Relaxed structures: P-6m2 WN(0001) on P-3m1 Ta2C(0001)

9 cells of WN(0001) on 7 of Ta2C(0001), with [11-20] along [5-4-10]; the film is strained by −3.8% and −3.8% in the plane and +2.9% along its normal. The learned potential PET-MAD placed the film on the substrate, for up to three pairs of terminations. DFT then relaxed up to 6 Å on each side of the interface, with the rest of the substrate held and the rest of the film rigid, and the same atoms of each slab alone.

The interface (21 C, 36 N, 42 Ta and 36 W atoms), relaxed in r2SCAN+rVV10:
135
Lattice="-1.5513 8.0609 0 -6.2052 -5.3739 0 0 0 38.4" pbc="T T F"
Ta -6.204 -1.787 6.788
Ta -3.101 -1.787 6.788
Ta -4.653 0.9 6.788
Ta -1.55 0.9 6.788
Ta -6.204 3.587 6.788
Ta -3.101 3.587 6.788
Ta -1.55 6.274 6.788
C -6.201 -5.37 8.055
C -4.649 -2.683 8.055
C -6.201 0.004 8.055
C -3.098 0.004 8.055
C -4.649 2.691 8.055
C -1.547 2.691 8.055
C -3.098 5.378 8.055
Ta -6.2 -3.579 9.3
Ta -4.649 -0.892 9.3
Ta -1.546 -0.892 9.3
Ta -6.2 1.795 9.3
Ta -3.098 1.795 9.3
Ta -4.649 4.482 9.3
Ta -1.546 4.482 9.3
Ta -6.205 -1.791 11.716
Ta -3.103 -1.791 11.716
Ta -4.654 0.896 11.716
Ta -1.551 0.896 11.716
Ta -6.205 3.583 11.716
Ta -3.103 3.583 11.716
Ta -1.551 6.269 11.716
C -4.654 -2.687 12.968
C -6.205 0 12.968
C -3.103 0 12.968
C 0 0 12.968
C -4.654 2.687 12.968
C -1.551 2.687 12.968
C -3.103 5.374 12.968
Ta -6.205 -3.583 14.22
Ta -4.654 -0.896 14.22
Ta -1.551 -0.896 14.22
Ta -6.205 1.791 14.22
Ta -3.103 1.791 14.22
Ta -4.654 4.478 14.22
Ta -1.551 4.478 14.22
Ta -6.197 -1.768 16.655
Ta -3.1 -1.791 16.661
Ta -4.667 0.91 16.654
Ta -1.553 0.901 16.652
Ta -6.224 3.602 16.655
Ta -3.103 3.603 16.654
Ta -1.556 6.283 16.677
C -4.657 -2.673 17.915
C -3.115 0.024 17.864
C -0.055 0.004 17.911
C -6.201 0.058 17.911
C -4.652 2.699 17.865
C -1.565 2.686 17.862
C -3.073 5.355 17.919
Ta -3.112 1.801 19.138
Ta -6.233 -3.563 19.165
Ta -4.647 -0.857 19.171
Ta -1.671 -0.934 19.176
Ta -6.219 1.926 19.168
Ta -1.444 4.42 19.169
Ta -4.646 4.463 19.167
W -5.089 -4.187 21.607
W -3.13 -2.317 21.604
W -5.733 -1.546 21.601
W -3.571 0.277 21.595
W -1.533 2.116 21.571
W -4.161 2.98 21.59
W -0.911 -0.553 21.675
W -6.184 1.081 21.67
W -2.164 4.838 21.669
N -4.65 -2.685 23.138
N -3.09 1.792 23.133
N -1.063 3.585 23.147
N -2.555 -0.874 23.155
N -5.135 -0.035 23.187
N -0.49 0.927 23.179
N -5.668 2.66 23.151
N -3.652 4.477 23.189
N -1.537 6.267 23.203
W -5.149 -4.179 24.581
W -3.104 -2.373 24.585
W -5.694 -1.507 24.584
W -1.02 -0.587 24.616
W -3.596 0.302 24.587
W -6.188 1.181 24.61
W -1.556 2.099 24.574
W -4.131 2.967 24.586
W -2.073 4.775 24.607
N -4.65 -2.692 26.069
N -2.581 -0.897 26.073
N -5.161 -0.008 26.087
N -0.509 0.9 26.085
N -3.097 1.789 26.088
N -5.684 2.684 26.071
N -1.031 3.577 26.081
N -3.623 4.471 26.075
N -1.548 6.266 26.073
W -5.16 -4.16 27.544
W -3.092 -2.369 27.544
W -5.677 -1.473 27.544
W -1.023 -0.577 27.544
W -3.609 0.318 27.544
W -6.194 1.214 27.544
W -1.54 2.11 27.544
W -4.126 3.005 27.544
W -2.057 4.797 27.544
N -4.64 -2.666 28.959
N -2.572 -0.875 28.959
N -5.157 0.021 28.959
N -0.503 0.916 28.959
N -3.089 1.812 28.959
N -5.674 2.708 28.959
N -1.02 3.603 28.959
N -3.606 4.499 28.959
N -1.538 6.29 28.959
W -5.153 -4.156 30.478
W -3.085 -2.365 30.478
W -5.67 -1.469 30.478
W -1.016 -0.574 30.478
W -3.602 0.322 30.478
W -6.187 1.218 30.478
W -1.534 2.113 30.478
W -4.119 3.009 30.478
W -2.051 4.8 30.478
N -4.636 -2.664 31.66
N -2.568 -0.873 31.66
N -5.153 0.023 31.66
N -0.499 0.918 31.66
N -3.085 1.814 31.66
N -5.67 2.71 31.66
N -1.017 3.605 31.66
N -3.602 4.501 31.66
N -1.534 6.292 31.66

The strained slab of P-6m2 WN(0001) alone (36 N and 36 W atoms), relaxed in r2SCAN+rVV10:
72
Lattice="-1.5513 8.0609 0 -6.2052 -5.3739 0 0 0 23.04" pbc="T T F"
W -5.182 -4.169 6.485
W -3.114 -2.377 6.485
W -5.699 -1.482 6.485
W -1.045 -0.586 6.485
W -3.631 0.31 6.485
W -6.216 1.205 6.485
W -1.562 2.101 6.485
W -4.148 2.997 6.485
W -2.079 4.788 6.485
N -4.668 -2.683 7.971
N -2.599 -0.892 7.971
N -5.185 0.004 7.971
N -0.531 0.899 7.971
N -3.116 1.795 7.971
N -5.702 2.691 7.971
N -1.048 3.586 7.971
N -3.633 4.482 7.971
N -1.565 6.273 7.971
W -5.185 -4.176 9.433
W -3.116 -2.384 9.433
W -5.702 -1.489 9.433
W -1.048 -0.593 9.433
W -3.633 0.303 9.433
W -6.219 1.198 9.433
W -1.565 2.094 9.433
W -4.15 2.99 9.433
W -2.082 4.781 9.433
N -4.67 -2.689 10.939
N -2.602 -0.898 10.939
N -5.187 -0.002 10.939
N -0.533 0.894 10.939
N -3.119 1.789 10.939
N -5.704 2.685 10.939
N -1.05 3.581 10.939
N -3.636 4.476 10.939
N -1.567 6.268 10.939
W -5.18 -4.16 12.393
W -3.112 -2.369 12.393
W -5.697 -1.473 12.393
W -1.043 -0.578 12.393
W -3.629 0.318 12.393
W -6.214 1.213 12.393
W -1.56 2.109 12.393
W -4.146 3.005 12.393
W -2.078 4.796 12.393
N -4.66 -2.667 13.809
N -2.592 -0.875 13.809
N -5.177 0.02 13.809
N -0.524 0.916 13.809
N -3.109 1.811 13.809
N -5.695 2.707 13.809
N -1.041 3.603 13.809
N -3.626 4.498 13.809
N -1.558 6.29 13.809
W -5.173 -4.157 15.328
W -3.105 -2.365 15.328
W -5.691 -1.47 15.328
W -1.037 -0.574 15.328
W -3.622 0.322 15.328
W -6.208 1.217 15.328
W -1.554 2.113 15.328
W -4.139 3.008 15.328
W -2.071 4.8 15.328
N -4.656 -2.665 16.51
N -2.588 -0.873 16.51
N -5.174 0.022 16.51
N -0.52 0.918 16.51
N -3.105 1.814 16.51
N -5.691 2.709 16.51
N -1.037 3.605 16.51
N -3.622 4.501 16.51
N -1.554 6.292 16.51

The interface (21 C, 36 N, 42 Ta and 36 W atoms), relaxed in r2SCAN+rVV10:
135
Lattice="-1.5513 8.0609 0 -6.2052 -5.3739 0 0 0 38.4" pbc="T T F"
Ta -6.204 -1.787 7.091
Ta -3.101 -1.787 7.091
Ta -4.653 0.9 7.091
Ta -1.55 0.9 7.091
Ta -6.204 3.587 7.091
Ta -3.101 3.587 7.091
Ta -1.55 6.274 7.091
C -6.201 -5.37 8.358
C -4.649 -2.683 8.358
C -6.201 0.004 8.358
C -3.098 0.004 8.358
C -4.649 2.691 8.358
C -1.547 2.691 8.358
C -3.098 5.378 8.358
Ta -6.2 -3.579 9.604
Ta -4.649 -0.892 9.604
Ta -1.546 -0.892 9.604
Ta -6.2 1.795 9.604
Ta -3.098 1.795 9.604
Ta -4.649 4.482 9.604
Ta -1.546 4.482 9.604
Ta -6.205 -1.791 12.019
Ta -3.103 -1.791 12.019
Ta -4.654 0.896 12.019
Ta -1.551 0.896 12.019
Ta -6.205 3.583 12.019
Ta -3.103 3.583 12.019
Ta -1.551 6.269 12.019
C -4.654 -2.687 13.271
C -6.205 0 13.271
C -3.103 0 13.271
C 0 0 13.271
C -4.654 2.687 13.271
C -1.551 2.687 13.271
C -3.103 5.374 13.271
Ta -6.205 -3.583 14.524
Ta -4.654 -0.896 14.524
Ta -1.551 -0.896 14.524
Ta -6.205 1.791 14.524
Ta -3.103 1.791 14.524
Ta -4.654 4.478 14.524
Ta -1.551 4.478 14.524
Ta -3.109 3.585 16.945
Ta -6.226 -1.821 16.954
Ta -3.066 -1.788 16.964
Ta -4.664 0.925 16.962
Ta -1.553 0.905 16.966
Ta -6.193 3.582 16.969
Ta -1.56 6.257 16.968
C -4.645 -2.683 18.177
C -6.213 -0.006 18.183
C -3.112 0.006 18.183
C -0.004 0 18.172
C -1.537 2.672 18.245
C -4.671 2.683 18.257
C -3.1 5.399 18.253
Ta -4.665 -0.902 19.279
Ta -1.584 4.479 19.45
Ta -6.088 -3.634 19.513
Ta -1.566 -0.764 19.513
Ta -6.295 1.732 19.497
Ta -3.067 1.8 19.451
Ta -4.66 4.46 19.468
N -3.114 3.565 21.033
N -1.562 8.047 21.048
N -4.21 -3.551 21.231
N -7.189 0.012 21.229
N -2.606 0.815 21.226
N -5.133 1.784 21.243
N -0.566 2.716 21.243
N -3.657 6.207 21.234
N -4.667 -0.911 21.338
W -5.73 -3.893 22.527
W -1.556 -0.332 22.528
W -6.725 1.499 22.526
W -2.094 2.368 22.518
W -4.672 3.283 22.523
W -2.591 5.059 22.511
W -3.637 -2.107 22.586
W -6.223 -1.207 22.586
W -4.146 0.585 22.584
N -3.116 3.574 23.925
N -4.163 -3.605 23.987
N -4.669 -0.9 24.008
N -0.014 -0.01 23.952
N -2.579 0.887 23.982
N -5.192 1.813 23.978
N -0.548 2.661 23.983
N -1.058 5.382 23.971
N -3.606 6.252 23.985
W -5.71 -3.906 25.495
W -3.629 -2.103 25.51
W -6.227 -1.202 25.518
W -1.552 -0.312 25.509
W -4.143 0.599 25.515
W -6.752 1.487 25.5
W -2.092 2.383 25.497
W -4.662 3.279 25.508
W -2.602 5.044 25.489
N -4.147 -3.577 27.004
N -2.078 -1.786 27.004
N -4.664 -0.89 27.004
N -0.01 0.006 27.004
N -2.596 0.901 27.004
N -5.181 1.797 27.004
N -0.527 2.693 27.004
N -3.113 3.588 27.004
N -1.044 5.38 27.004
W -5.697 -3.873 28.489
W -3.629 -2.081 28.489
W -6.215 -1.186 28.489
W -1.561 -0.29 28.489
W -4.146 0.606 28.489
W -6.732 1.501 28.489
W -2.078 2.397 28.489
W -4.663 3.292 28.489
W -2.595 5.084 28.489
N -4.146 -3.571 29.924
N -2.077 -1.78 29.924
N -4.663 -0.884 29.924
N -0.009 0.011 29.924
N -2.594 0.907 29.924
N -5.18 1.803 29.924
N -0.526 2.698 29.924
N -3.111 3.594 29.924
N -1.043 5.385 29.924
W -5.699 -3.866 31.4
W -3.63 -2.075 31.4
W -6.216 -1.179 31.4
W -1.562 -0.283 31.4
W -4.148 0.612 31.4
W -6.733 1.508 31.4
W -2.079 2.404 31.4
W -4.665 3.299 31.4
W -2.596 5.091 31.4

The strained slab of P-6m2 WN(0001) alone (36 N and 36 W atoms), relaxed in r2SCAN+rVV10:
72
Lattice="-1.5513 8.0609 0 -6.2052 -5.3739 0 0 0 23.04" pbc="T T F"
N -4.682 -0.94 6.522
N -2.614 0.851 6.522
N -5.199 1.747 6.522
N -0.545 2.643 6.522
N -3.131 3.538 6.522
N -5.716 4.434 6.522
N -1.062 5.33 6.522
N -3.648 6.225 6.522
N -1.58 8.016 6.522
W -5.716 -3.926 7.702
W -3.647 -2.135 7.702
W -6.233 -1.239 7.702
W -1.579 -0.343 7.702
W -4.164 0.552 7.702
W -6.75 1.448 7.702
W -2.096 2.344 7.702
W -4.682 3.239 7.702
W -2.613 5.031 7.702
N -4.678 -0.929 9.226
N -2.609 0.862 9.226
N -5.195 1.757 9.226
N -0.541 2.653 9.226
N -3.126 3.549 9.226
N -5.712 4.444 9.226
N -1.058 5.34 9.226
N -3.643 6.236 9.226
N -1.575 8.027 9.226
W -5.711 -3.912 10.649
W -3.643 -2.12 10.649
W -6.228 -1.225 10.649
W -1.574 -0.329 10.649
W -4.16 0.567 10.649
W -6.745 1.462 10.649
W -2.091 2.358 10.649
W -4.677 3.253 10.649
W -2.609 5.045 10.649
N -4.152 -3.589 12.115
N -2.084 -1.798 12.115
N -4.67 -0.902 12.115
N -0.016 -0.007 12.115
N -2.601 0.889 12.115
N -5.187 1.784 12.115
N -0.533 2.68 12.115
N -3.118 3.576 12.115
N -1.05 5.367 12.115
W -5.703 -3.885 13.6
W -3.635 -2.094 13.6
W -6.22 -1.198 13.6
W -1.566 -0.303 13.6
W -4.152 0.593 13.6
W -6.737 1.489 13.6
W -2.083 2.384 13.6
W -4.669 3.28 13.6
W -2.6 5.071 13.6
N -4.151 -3.584 15.035
N -2.083 -1.792 15.035
N -4.668 -0.897 15.035
N -0.014 -0.001 15.035
N -2.6 0.895 15.035
N -5.185 1.79 15.035
N -0.531 2.686 15.035
N -3.117 3.581 15.035
N -1.049 5.373 15.035
W -5.704 -3.878 16.511
W -3.636 -2.087 16.511
W -6.221 -1.191 16.511
W -1.568 -0.296 16.511
W -4.153 0.6 16.511
W -6.739 1.496 16.511
W -2.085 2.391 16.511
W -4.67 3.287 16.511
W -2.602 5.078 16.511
